Relaxed structures: Fm-3m Pt(100) on I41md NbAs(001)

8 cells of Pt(100) on 5 of NbAs(001), with [010] along [2-10]; the film is strained by −1.9% and −1.9% in the plane and +2.9% along its normal. The learned potential PET-MAD placed the film on the substrate, for up to three pairs of terminations. DFT then relaxed up to 6 Å on each side of the interface, with the rest of the substrate held and the rest of the film rigid, and the same atoms of each slab alone.

The interface (As20Nb20Pt48), relaxed in r2SCAN+rVV10:
88
Lattice="3.4535 6.9071 0 -6.9071 3.4535 0 0 0 35.84" pbc="T T F"
As -1.729 1.72 6.935
As -5.183 5.173 6.935
As -1.729 5.173 6.935
As 1.724 5.173 6.935
As -1.729 8.627 6.935
Nb -3.453 3.447 7.859
Nb 0 3.447 7.859
Nb -3.453 6.901 7.859
Nb 0 6.901 7.859
Nb -3.453 10.354 7.859
As 0.001 1.72 9.858
As -3.453 5.173 9.858
As 0.001 5.173 9.858
As -3.453 8.627 9.858
As 0.001 8.627 9.858
Nb -5.179 3.448 10.831
Nb -1.725 3.448 10.831
Nb -5.179 6.902 10.831
Nb -1.725 6.902 10.831
Nb 1.728 6.902 10.831
As -3.456 3.443 12.791
As 0.001 3.446 12.788
As -3.453 6.903 12.787
As 0.005 6.906 12.791
As -3.452 10.355 12.787
Nb -5.189 5.177 13.748
Nb -1.726 5.175 13.727
Nb 1.737 5.172 13.747
Nb -1.724 1.725 13.768
Nb -1.726 8.624 13.767
As -5.23 3.454 15.723
As -1.727 3.501 15.722
As 1.725 3.451 15.723
As -1.725 6.849 15.722
As 1.776 6.89 15.724
Nb -0.041 1.776 16.707
Nb -3.507 5.117 16.72
Nb 0.048 5.233 16.72
Nb -3.409 8.57 16.709
Nb -3.45 1.724 16.798
Pt -1.753 9.461 18.746
Pt -1.674 0.927 18.755
Pt -2.621 3.501 18.784
Pt -0.804 6.885 18.791
Pt -0.034 4.247 19.015
Pt -5.932 5.154 18.974
Pt 2.511 5.239 18.985
Pt -3.386 6.145 19
Pt -3.439 1.743 20.879
Pt -0.896 2.566 20.929
Pt -6.89 3.469 20.928
Pt -4.276 4.276 20.925
Pt 0.851 6.113 20.932
Pt -2.526 7.823 20.928
Pt -1.715 5.194 20.956
Pt -5.163 6.918 20.972
Pt -1.714 0.885 22.948
Pt -5.162 2.597 22.949
Pt 0.007 4.321 22.931
Pt -6.018 5.184 22.929
Pt 2.596 5.204 22.929
Pt -3.43 6.067 22.932
Pt -2.584 3.46 22.951
Pt -0.84 6.929 22.951
Pt -3.438 1.74 24.933
Pt -0.848 2.604 24.933
Pt -6.892 3.467 24.933
Pt -4.301 4.33 24.933
Pt -1.711 5.194 24.933
Pt 0.879 6.057 24.933
Pt -5.165 6.92 24.933
Pt -2.575 7.784 24.933
Pt -1.712 0.876 26.95
Pt -5.166 2.603 26.95
Pt -2.576 3.466 26.95
Pt 0.015 4.329 26.95
Pt -6.029 5.193 26.95
Pt -3.439 6.056 26.95
Pt -0.849 6.919 26.95
Pt -4.302 8.646 26.95
Pt -3.441 1.741 28.918
Pt -0.85 2.604 28.918
Pt -6.894 3.468 28.918
Pt -4.304 4.331 28.918
Pt -1.714 5.194 28.918
Pt 0.876 6.058 28.918
Pt -5.167 6.921 28.918
Pt -2.577 7.784 28.918

The strained slab of Fm-3m Pt(100) alone (Pt48), relaxed in r2SCAN+rVV10:
48
Lattice="3.4535 6.9071 0 -6.9071 3.4535 0 0 0 23.04" pbc="T T F"
Pt -1.709 0.876 6.565
Pt -5.16 2.601 6.565
Pt -2.571 3.467 6.566
Pt 0.02 4.328 6.565
Pt -6.025 5.191 6.566
Pt -3.436 6.057 6.565
Pt -0.845 6.918 6.566
Pt -4.298 8.647 6.566
Pt -3.434 1.738 8.523
Pt -0.844 2.601 8.524
Pt -6.888 3.465 8.524
Pt -4.297 4.328 8.524
Pt -1.707 5.191 8.524
Pt 0.883 6.055 8.524
Pt -5.161 6.918 8.524
Pt -2.571 7.782 8.524
Pt -1.706 0.873 10.523
Pt -5.16 2.6 10.523
Pt -2.57 3.463 10.523
Pt 0.021 4.327 10.523
Pt -6.023 5.19 10.523
Pt -3.433 6.054 10.523
Pt -0.843 6.917 10.523
Pt -4.296 8.644 10.523
Pt -3.432 1.736 12.524
Pt -0.842 2.599 12.524
Pt -6.886 3.463 12.524
Pt -4.295 4.326 12.524
Pt -1.705 5.189 12.524
Pt 0.885 6.053 12.524
Pt -5.159 6.916 12.524
Pt -2.569 7.78 12.524
Pt -1.706 0.871 14.541
Pt -5.16 2.598 14.541
Pt -2.57 3.462 14.541
Pt 0.021 4.325 14.541
Pt -6.023 5.188 14.541
Pt -3.433 6.052 14.541
Pt -0.843 6.915 14.541
Pt -4.296 8.642 14.541
Pt -3.435 1.736 16.508
Pt -0.844 2.6 16.508
Pt -6.888 3.463 16.508
Pt -4.298 4.327 16.508
Pt -1.708 5.19 16.508
Pt 0.882 6.053 16.508
Pt -5.161 6.917 16.508
Pt -2.571 7.78 16.508
